Relaxed structures from a DFT study of Ti on Hf's site in a stack of monoclinic HfO2(001) between TiN(111) electrodes

They can include metastable forms and reference structures, such as a clean host or a free molecule. Learned potentials proposed many of the starting structures, and made any amorphous part.

A periodic cell (Hf71N60O144Ti81, net moment 1.4 μB), relaxed in r2SCAN:
356
Lattice="15.3412 0 0 0 10.3626 0 -0.6477 1.15 25.4566" pbc="T T T"
Ti 14.109 2.776 0
Ti 6.427 5.375 0.001
Ti 4.856 7.968 0.019
Ti 9.409 0.089 0.138
Ti 0.286 0.22 0.083
Ti 6.446 0.172 0.081
Ti 1.743 2.722 0.112
Ti 4.877 2.706 0.063
Ti 7.954 2.785 0.094
Ti 9.414 5.335 0.114
Ti 0.244 5.406 0.102
Ti 1.743 7.94 0.122
Ti 7.899 7.952 0.069
N 1.854 1.003 1.143
N 11.032 1.02 1.134
N 14.078 1.053 1.138
N 3.341 3.6 1.139
N 6.398 3.634 1.14
N 12.55 3.651 1.124
N 1.835 6.185 1.119
N 4.852 6.195 1.127
N 11.024 6.201 1.107
N 14.039 6.24 1.139
N 0.232 8.808 1.149
N 12.531 8.828 1.108
N 4.854 1.009 1.156
N 7.935 1.034 1.227
N 0.261 3.621 1.16
N 9.492 3.599 1.172
N 7.928 6.209 1.178
N 9.475 8.749 1.185
N 3.326 8.777 1.163
N 6.407 8.777 1.176
Ti 3.336 1.846 2.339
Ti 12.558 1.881 2.29
Ti 1.826 4.489 2.337
Ti 4.863 4.465 2.304
Ti 11.032 4.482 2.315
Ti 14.054 4.481 2.313
Ti 3.332 7.031 2.315
Ti 9.471 7.082 2.35
Ti 12.538 7.054 2.275
Ti 1.816 9.659 2.34
Ti 4.868 9.651 2.34
Ti 11.021 9.662 2.344
Ti 14.054 9.662 2.306
Ti 0.276 1.884 2.388
Ti 6.422 1.898 2.379
Ti 9.456 1.91 2.374
Ti 7.918 4.483 2.371
Ti 6.41 7.044 2.363
Ti 0.253 7.08 2.369
Ti 7.939 9.643 2.395
N 12.535 0.174 3.565
N 1.803 2.733 3.601
N 4.863 2.744 3.587
N 7.943 2.759 3.617
N 11.018 2.761 3.584
N 14.064 2.758 3.568
N 0.265 5.332 3.583
N 3.332 5.331 3.583
N 6.395 5.335 3.589
N 9.481 5.337 3.602
N 12.536 5.359 3.561
N 1.798 7.912 3.596
N 4.866 7.915 3.583
N 7.94 7.92 3.612
N 11.013 7.936 3.585
N 14.054 7.942 3.564
N 0.262 10.509 3.587
N 3.33 10.509 3.592
N 6.398 10.517 3.598
N 9.488 10.521 3.609
Ti 4.863 1.001 4.832
Ti 7.933 1.03 4.83
Ti 14.074 1.034 4.81
Ti 0.271 3.627 4.81
Ti 3.321 3.587 4.813
Ti 6.405 3.609 4.829
Ti 12.535 3.61 4.825
Ti 1.783 6.176 4.844
Ti 4.854 6.173 4.816
Ti 7.933 6.22 4.834
Ti 11.005 6.229 4.847
Ti 14.08 6.217 4.805
Ti 0.269 8.806 4.805
Ti 3.318 8.768 4.821
Ti 6.404 8.789 4.832
Ti 12.538 8.791 4.825
Ti 1.787 0.993 4.852
Ti 11.011 1.049 4.852
Ti 9.47 3.615 4.864
Ti 9.466 8.795 4.871
N 0.268 1.849 6.027
N 3.34 1.857 6.034
N 6.405 1.864 6.018
N 9.488 1.886 6.025
N 12.502 1.93 6.044
N 1.81 4.434 6.03
N 4.86 4.496 6.008
N 11.016 4.489 6.031
N 14.082 4.474 6
N 0.265 7.03 6.024
N 3.335 7.034 6.028
N 6.391 7.036 6.015
N 9.49 7.067 6.029
N 12.502 7.111 6.041
N 1.808 9.614 6.031
N 4.846 9.671 6.002
N 11.012 9.669 6.033
N 14.081 9.652 6.003
N 7.919 4.468 6.052
N 7.923 9.649 6.051
Ti 1.795 2.713 7.144
Ti 14.087 2.711 7.091
Ti 4.921 2.789 7.083
Ti 9.453 5.371 7.127
Ti 12.616 5.364 7.072
Ti 1.788 7.891 7.141
Ti 14.085 7.892 7.096
Ti 4.905 7.955 7.071
Ti 6.407 10.476 7.126
Ti 12.614 10.544 7.079
Ti 9.458 10.552 7.131
Ti 7.922 2.692 7.193
Ti 0.259 5.247 7.153
Ti 3.354 5.297 7.181
Ti 6.433 5.293 7.172
Ti 7.917 7.87 7.182
Ti 0.255 10.428 7.155
Ti 3.349 10.484 7.185
Ti 11.001 2.837 7.271
Ti 11.001 8.016 7.277
O 13.977 1.073 8.419
O 3.365 3.434 8.396
O 6.337 3.568 8.447
O 13.963 6.248 8.427
O 3.351 8.613 8.388
O 7.937 6.072 8.503
O 6.278 8.719 8.452
O 7.931 0.886 8.552
O 0.433 3.514 8.557
O 0.431 8.702 8.557
O 11.196 2.872 9.289
O 11.161 8.039 9.293
Hf 4.234 1.768 9.65
Hf 9.498 1.899 9.705
Hf 4.247 6.939 9.655
Hf 9.462 7.003 9.684
Hf 2.155 4.51 9.814
Hf 2.159 9.687 9.814
Hf 14.999 2.064 9.882
Hf 12.226 4.47 9.888
Hf 14.997 7.251 9.881
Hf 12.196 9.623 9.884
Hf 7.283 9.697 9.948
Ti 7.234 4.491 9.962
O 5.593 0.482 10.316
O 5.59 5.673 10.316
O 10.646 5.563 10.421
O 10.62 10.74 10.411
O 0.561 5.575 10.454
O 0.565 10.754 10.458
O 13.772 3.406 10.832
O 13.762 8.584 10.835
O 8.731 8.509 10.935
O 3.526 3.303 10.973
O 8.74 3.334 10.956
O 3.534 8.487 10.976
O 3.155 0.707 11.18
O 8.272 0.76 11.24
O 13.496 0.838 11.196
O 3.146 5.889 11.176
O 8.264 5.944 11.234
O 13.494 6.015 11.2
O 0.982 3.199 11.388
O 0.981 8.376 11.386
O 6.303 3.539 11.589
O 6.3 8.723 11.593
O 11.469 3.652 11.848
O 11.465 8.832 11.857
Hf 4.755 4.775 12.1
Hf 14.91 4.773 12.136
Hf 4.724 9.955 12.136
Hf 14.904 9.954 12.135
Hf 9.796 4.799 12.198
Hf 9.822 9.986 12.222
Hf 7.557 2.248 12.55
Hf 2.43 2.204 12.55
Hf 12.662 2.223 12.561
Hf 2.431 7.377 12.552
Hf 7.56 7.395 12.561
Hf 12.656 7.392 12.569
O 5.946 1.003 12.94
O 0.873 0.893 12.994
O 11.028 1.072 12.955
O 0.873 6.074 12.998
O 5.946 6.182 12.954
O 11.023 6.246 12.961
O 4.016 3.317 13.518
O 14.256 3.272 13.493
O 4.016 8.499 13.526
O 14.253 8.452 13.497
O 9.13 3.303 13.575
O 9.13 8.478 13.569
O 3.569 0.678 13.779
O 8.681 0.66 13.825
O 8.671 5.847 13.827
O 13.808 5.803 13.813
O 3.569 5.868 13.785
O 13.809 10.983 13.811
O 1.6 3.033 14.272
O 6.739 3.005 14.344
O 1.6 8.211 14.276
O 6.739 8.18 14.353
O 11.952 2.874 14.492
O 11.95 8.053 14.494
Hf 0 1.746 14.759
Hf 5.124 1.776 14.757
Hf 10.238 1.766 14.801
Hf -0.002 6.932 14.764
Hf 10.24 6.941 14.803
Hf 5.122 6.953 14.767
Hf 2.892 4.378 15.165
Hf 8.008 4.366 15.205
Hf 13.128 4.352 15.216
Hf 8.007 9.546 15.204
Hf 13.13 9.532 15.216
Hf 2.887 9.556 15.176
O 11.432 5.46 15.534
O 11.431 10.637 15.522
O 1.268 5.584 15.581
O 6.364 5.563 15.576
O 6.363 10.74 15.566
O 1.263 10.754 15.579
O 14.7 3.248 16.145
O 4.449 3.261 16.135
O 4.447 8.44 16.142
O 9.578 3.26 16.181
O 9.581 8.437 16.187
O 14.704 8.43 16.158
O 4 5.902 16.424
O 9.107 5.909 16.435
O 14.232 5.914 16.434
O 3.997 11.085 16.405
O 9.107 11.09 16.417
O 14.234 11.09 16.428
O 2.098 3.619 16.983
O 7.194 3.597 16.999
O 2.1 8.798 17
O 7.206 8.783 17.018
O 12.402 3.71 17.13
O 12.401 8.889 17.128
Hf 0.461 4.814 17.401
Hf 5.561 4.795 17.397
Hf 10.681 4.803 17.412
Hf 0.455 9.988 17.408
Hf 5.556 9.973 17.389
Hf 10.672 9.972 17.398
Hf 3.323 2.211 17.8
Hf 8.449 2.208 17.816
Hf 13.59 2.21 17.832
Hf 3.324 7.387 17.82
Hf 8.457 7.39 17.838
Hf 13.582 7.395 17.851
O 11.86 1.119 18.101
O 11.855 6.32 18.117
O 1.672 1.048 18.172
O 6.817 0.984 18.22
O 1.682 6.216 18.197
O 6.818 6.174 18.229
O -0.197 3.334 18.774
O 4.887 3.317 18.762
O 10.007 3.307 18.781
O -0.197 8.514 18.806
O 4.889 8.496 18.768
O 10.011 8.501 18.807
O 9.548 5.841 19.041
O 4.44 11.04 19.025
O 9.528 11.01 19.006
O 4.447 5.861 19.064
O 14.675 5.859 19.058
O 14.671 11.026 19.059
O 2.537 2.951 19.634
O 7.623 2.976 19.607
O 2.535 8.121 19.658
O 7.64 8.144 19.655
O 12.872 2.819 19.758
O 12.853 8.025 19.785
Hf 11.146 1.722 19.988
Hf 6.011 1.759 20.015
Hf 6.029 6.931 20.041
Hf 11.133 6.927 20.027
Hf 0.883 1.784 20.051
Hf 0.874 6.967 20.072
Hf 3.725 4.381 20.427
Hf 8.903 4.351 20.435
Hf 14.02 4.375 20.443
Hf 3.732 9.567 20.411
Hf 8.878 9.583 20.443
Hf 14.024 9.559 20.481
O 12.311 5.456 20.675
O 12.314 10.611 20.709
O 2.103 5.563 20.819
O 2.109 10.736 20.784
O 7.287 5.584 20.951
O 7.247 10.763 20.963
O 10.548 3.292 21.322
O 0.207 3.231 21.418
O 5.293 3.23 21.373
O 5.316 8.422 21.373
O 10.457 8.46 21.408
O 0.193 8.401 21.483
O 4.872 11.059 21.639
O 9.946 11.068 21.552
O 4.913 5.838 21.715
O -0.27 5.862 21.711
O 9.949 5.88 21.658
O -0.266 11.047 21.692
O 8.098 3.464 22.168
O 2.932 3.661 22.237
O 7.998 8.709 22.294
O 2.989 8.879 22.267
O 13.268 3.843 22.374
O 13.276 9.068 22.506
Hf 6.434 4.594 22.616
Hf 1.274 4.758 22.716
Hf 11.526 4.779 22.679
Hf 6.323 9.859 22.652
Hf 11.453 9.935 22.698
Hf 1.318 9.951 22.738
Hf 14.049 2.045 22.86
Hf 4.033 2.146 22.943
Hf 9.675 2.301 22.941
Hf 4.104 7.327 22.93
Hf 14.081 7.262 22.916
Hf 9.402 7.454 22.939
O 12.116 1.475 23.108
O 12.174 6.619 23.172
O 2.262 1.26 23.333
O 2.478 6.279 23.325
O 5.664 3.125 24.072
O 5.718 8.311 24.091
O -0.119 3.071 24.196
O 7.348 5.629 24.156
O 4.521 10.809 24.245
O 7.251 10.789 24.236
O 10.123 10.937 24.238
O 8.72 2.965 24.544
Ti 11.932 1.308 25.253
Ti 2.655 6.419 25.338
Ti 11.924 6.502 25.274
Ti 2.683 1.2 25.358
Ti 10.386 3.901 25.422
Ti 10.343 9.111 25.412
Ti 13.435 9.134 25.41

A periodic cell (Hf71N60O144Ti81, net moment 0.6 μB), relaxed in r2SCAN:
356
Lattice="15.3412 0 0 0 10.3626 0 -0.6477 1.15 25.4566" pbc="T T T"
Ti 14.108 2.775 0.001
Ti 6.426 5.373 0.002
Ti 4.855 7.966 0.019
Ti 9.409 0.088 0.139
Ti 0.285 0.219 0.083
Ti 6.446 0.17 0.082
Ti 1.742 2.72 0.113
Ti 4.877 2.705 0.064
Ti 7.954 2.783 0.095
Ti 9.414 5.334 0.116
Ti 0.243 5.405 0.102
Ti 1.742 7.939 0.123
Ti 7.899 7.951 0.07
N 1.853 1.001 1.144
N 11.031 1.018 1.136
N 14.077 1.052 1.139
N 3.341 3.598 1.139
N 6.398 3.633 1.141
N 12.549 3.649 1.126
N 1.834 6.183 1.119
N 4.851 6.194 1.128
N 11.023 6.2 1.108
N 14.038 6.239 1.14
N 0.231 8.807 1.149
N 12.53 8.827 1.109
N 4.853 1.007 1.156
N 7.935 1.033 1.228
N 0.261 3.62 1.16
N 9.491 3.598 1.173
N 7.928 6.208 1.179
N 9.474 8.748 1.186
N 3.326 8.775 1.164
N 6.406 8.775 1.176
Ti 3.336 1.844 2.34
Ti 12.557 1.879 2.291
Ti 1.826 4.487 2.337
Ti 4.862 4.464 2.305
Ti 11.032 4.481 2.317
Ti 14.053 4.48 2.314
Ti 3.331 7.029 2.316
Ti 12.537 7.053 2.276
Ti 4.867 9.649 2.34
Ti 1.815 9.658 2.341
Ti 11.021 9.661 2.344
Ti 14.054 9.66 2.306
Ti 0.275 1.883 2.389
Ti 6.421 1.896 2.38
Ti 9.455 1.909 2.376
Ti 7.918 4.481 2.372
Ti 6.41 7.042 2.364
Ti 0.252 7.078 2.37
Ti 9.47 7.081 2.351
Ti 7.939 9.642 2.396
N 12.534 0.173 3.566
N 1.802 2.731 3.601
N 4.862 2.742 3.587
N 7.942 2.758 3.618
N 11.018 2.76 3.585
N 14.064 2.757 3.569
N 0.264 5.33 3.583
N 3.331 5.33 3.584
N 6.395 5.334 3.59
N 9.481 5.336 3.603
N 12.535 5.357 3.562
N 1.798 7.91 3.597
N 4.865 7.914 3.584
N 7.94 7.919 3.613
N 11.012 7.934 3.586
N 14.053 7.941 3.565
N 0.262 10.508 3.587
N 3.329 10.508 3.593
N 6.397 10.516 3.599
N 9.488 10.519 3.61
Ti 4.862 0.999 4.832
Ti 7.932 1.029 4.831
Ti 14.073 1.033 4.811
Ti 0.27 3.626 4.811
Ti 3.32 3.586 4.814
Ti 6.405 3.607 4.83
Ti 12.534 3.608 4.826
Ti 1.782 6.175 4.845
Ti 4.853 6.172 4.816
Ti 7.932 6.219 4.836
Ti 11.004 6.228 4.848
Ti 14.079 6.216 4.806
Ti 0.268 8.805 4.806
Ti 3.317 8.767 4.822
Ti 6.404 8.787 4.834
Ti 12.537 8.79 4.826
Ti 1.786 0.992 4.853
Ti 11.01 1.047 4.853
Ti 9.469 3.614 4.865
Ti 9.465 8.794 4.872
N 0.268 1.848 6.027
N 3.339 1.856 6.034
N 6.405 1.863 6.019
N 9.488 1.884 6.026
N 12.501 1.929 6.045
N 1.81 4.433 6.03
N 4.86 4.495 6.008
N 11.016 4.488 6.032
N 14.081 4.473 6.001
N 0.264 7.029 6.025
N 3.335 7.033 6.029
N 6.391 7.035 6.016
N 9.49 7.065 6.03
N 12.502 7.109 6.042
N 1.807 9.613 6.032
N 4.845 9.67 6.003
N 11.011 9.668 6.034
N 14.08 9.651 6.003
N 7.918 4.466 6.053
N 7.922 9.648 6.053
Ti 1.794 2.711 7.145
Ti 14.086 2.71 7.091
Ti 4.92 2.787 7.082
Ti 9.453 5.37 7.128
Ti 12.616 5.363 7.073
Ti 1.786 7.89 7.142
Ti 14.085 7.891 7.097
Ti 4.904 7.954 7.072
Ti 6.406 10.474 7.127
Ti 12.614 10.543 7.08
Ti 9.457 10.551 7.133
Ti 7.921 2.692 7.194
Ti 0.258 5.245 7.154
Ti 3.353 5.296 7.181
Ti 6.432 5.291 7.174
Ti 7.917 7.868 7.184
Ti 0.255 10.426 7.156
Ti 3.349 10.483 7.185
Ti 11 2.835 7.272
Ti 11.001 8.015 7.279
O 13.976 1.071 8.421
O 3.364 3.435 8.395
O 6.338 3.568 8.445
O 13.962 6.246 8.429
O 3.35 8.612 8.389
O 7.936 6.07 8.505
O 6.277 8.717 8.454
O 7.93 0.885 8.553
O 0.435 3.515 8.558
O 0.43 8.702 8.558
O 11.196 2.871 9.291
O 11.161 8.038 9.294
Hf 4.234 1.767 9.65
Hf 9.497 1.897 9.706
Hf 4.247 6.938 9.656
Hf 9.464 7.002 9.685
Hf 2.156 4.51 9.814
Hf 2.159 9.687 9.815
Hf 15 2.063 9.881
Hf 12.227 4.469 9.889
Hf 14.997 7.25 9.88
Hf 12.197 9.623 9.885
Hf 7.283 9.695 9.948
Ti 7.235 4.492 9.961
O 5.592 0.48 10.316
O 5.59 5.671 10.315
O 10.648 5.563 10.423
O 10.621 10.739 10.412
O 0.561 5.574 10.455
O 0.566 10.753 10.459
O 13.773 3.404 10.833
O 13.762 8.583 10.836
O 8.731 8.508 10.936
O 3.526 3.302 10.973
O 8.742 3.333 10.958
O 3.534 8.487 10.978
O 3.155 0.706 11.181
O 8.272 0.759 11.24
O 13.496 0.837 11.197
O 3.146 5.888 11.178
O 8.265 5.942 11.235
O 13.495 6.014 11.201
O 0.982 3.198 11.391
O 0.982 8.375 11.388
O 6.306 3.54 11.592
O 6.301 8.723 11.595
O 11.47 3.652 11.85
O 11.466 8.831 11.859
Hf 4.756 4.774 12.101
Hf 14.911 4.772 12.137
Hf 4.725 9.954 12.138
Hf 14.904 9.953 12.135
Hf 9.797 4.797 12.199
Hf 9.822 9.985 12.223
Hf 2.43 2.203 12.551
Hf 7.557 2.248 12.55
Hf 12.663 2.222 12.562
Hf 2.431 7.377 12.553
Hf 7.561 7.394 12.562
Hf 12.657 7.391 12.57
O 5.946 1.003 12.94
O 0.873 0.892 12.996
O 11.029 1.071 12.956
O 0.873 6.073 12.999
O 5.947 6.181 12.954
O 11.024 6.245 12.963
O 4.016 3.316 13.519
O 14.257 3.271 13.494
O 4.017 8.498 13.527
O 14.254 8.451 13.499
O 9.131 3.302 13.577
O 9.13 8.478 13.571
O 3.57 0.677 13.78
O 8.681 0.659 13.826
O 8.671 5.846 13.828
O 13.809 5.802 13.815
O 3.569 5.866 13.786
O 13.809 10.982 13.812
O 1.601 3.031 14.274
O 6.74 3.003 14.346
O 1.601 8.21 14.277
O 6.74 8.178 14.354
O 11.953 2.873 14.493
O 11.95 8.052 14.496
Hf 0.001 1.745 14.76
Hf 5.124 1.775 14.757
Hf 10.239 1.765 14.802
Hf -0.001 6.931 14.765
Hf 10.241 6.94 14.804
Hf 5.123 6.952 14.768
Hf 2.892 4.377 15.166
Hf 8.009 4.366 15.207
Hf 13.129 4.351 15.217
Hf 8.008 9.545 15.205
Hf 13.131 9.531 15.217
Hf 2.887 9.556 15.177
O 11.433 5.459 15.535
O 11.432 10.636 15.523
O 1.268 5.583 15.582
O 6.365 5.562 15.576
O 6.363 10.738 15.567
O 1.263 10.753 15.58
O 14.701 3.247 16.146
O 4.45 3.261 16.135
O 4.448 8.439 16.143
O 9.579 3.259 16.183
O 9.581 8.436 16.189
O 14.705 8.429 16.16
O 4 5.901 16.425
O 9.107 5.908 16.436
O 14.232 5.913 16.436
O 3.998 11.084 16.406
O 9.108 11.088 16.418
O 14.235 11.089 16.43
O 2.098 3.619 16.983
O 7.195 3.596 17.001
O 2.101 8.797 17.001
O 7.207 8.782 17.019
O 12.402 3.71 17.132
O 12.402 8.889 17.13
Hf 0.462 4.813 17.402
Hf 5.562 4.794 17.398
Hf 10.681 4.802 17.413
Hf 0.455 9.987 17.409
Hf 5.556 9.972 17.39
Hf 10.673 9.97 17.4
Hf 3.324 2.21 17.801
Hf 8.45 2.207 17.817
Hf 13.59 2.208 17.834
Hf 3.324 7.386 17.821
Hf 8.457 7.389 17.839
Hf 13.583 7.394 17.853
O 11.861 1.118 18.102
O 11.855 6.319 18.119
O 1.672 1.047 18.173
O 6.817 0.983 18.22
O 1.682 6.215 18.198
O 6.819 6.173 18.23
O -0.197 3.333 18.775
O 4.887 3.316 18.763
O 10.008 3.306 18.782
O -0.196 8.513 18.808
O 4.89 8.495 18.769
O 10.012 8.5 18.808
O 9.549 5.84 19.042
O 4.44 11.039 19.026
O 9.528 11.009 19.007
O 4.448 5.86 19.065
O 14.676 5.858 19.059
O 14.672 11.025 19.06
O 2.538 2.95 19.635
O 7.624 2.975 19.608
O 2.536 8.119 19.659
O 7.641 8.143 19.657
O 12.873 2.817 19.76
O 12.855 8.024 19.787
Hf 11.147 1.721 19.99
Hf 6.012 1.758 20.016
Hf 6.029 6.93 20.042
Hf 11.133 6.927 20.029
Hf 0.884 1.783 20.052
Hf 0.875 6.966 20.073
Hf 8.904 4.35 20.436
Hf 3.726 4.38 20.428
Hf 14.02 4.374 20.444
Hf 3.732 9.566 20.412
Hf 8.878 9.582 20.445
Hf 14.025 9.559 20.483
O 12.312 5.454 20.675
O 12.314 10.608 20.709
O 2.104 5.562 20.82
O 2.109 10.734 20.784
O 7.287 5.582 20.951
O 7.246 10.761 20.963
O 10.549 3.291 21.323
O 0.207 3.23 21.419
O 5.294 3.229 21.374
O 5.316 8.421 21.374
O 10.457 8.459 21.409
O 0.194 8.4 21.484
O 4.872 11.058 21.639
O 9.946 11.067 21.553
O 4.914 5.837 21.716
O -0.269 5.861 21.711
O 9.95 5.879 21.659
O -0.266 11.047 21.694
O 8.1 3.463 22.169
O 2.932 3.66 22.237
O 7.998 8.708 22.295
O 2.99 8.878 22.268
O 13.269 3.842 22.375
O 13.277 9.069 22.509
Hf 6.436 4.592 22.617
Hf 1.274 4.756 22.717
Hf 11.527 4.779 22.681
Hf 1.319 9.95 22.74
Hf 6.323 9.858 22.654
Hf 11.453 9.933 22.699
Hf 14.047 2.043 22.862
Hf 4.033 2.145 22.944
Hf 9.678 2.3 22.943
Hf 4.104 7.326 22.931
Hf 14.082 7.262 22.916
Hf 9.402 7.453 22.941
O 12.113 1.476 23.106
O 12.176 6.619 23.171
O 2.262 1.259 23.333
O 2.477 6.278 23.325
O 5.664 3.124 24.072
O 5.718 8.31 24.092
O -0.118 3.069 24.196
O 7.348 5.628 24.157
O 4.522 10.806 24.245
O 7.251 10.788 24.237
O 10.123 10.935 24.239
O 8.72 2.963 24.544
Ti 11.932 1.307 25.253
Ti 2.654 6.418 25.338
Ti 11.923 6.501 25.275
Ti 2.683 1.199 25.358
Ti 10.385 3.9 25.424
Ti 10.343 9.109 25.414
Ti 13.434 9.133 25.409
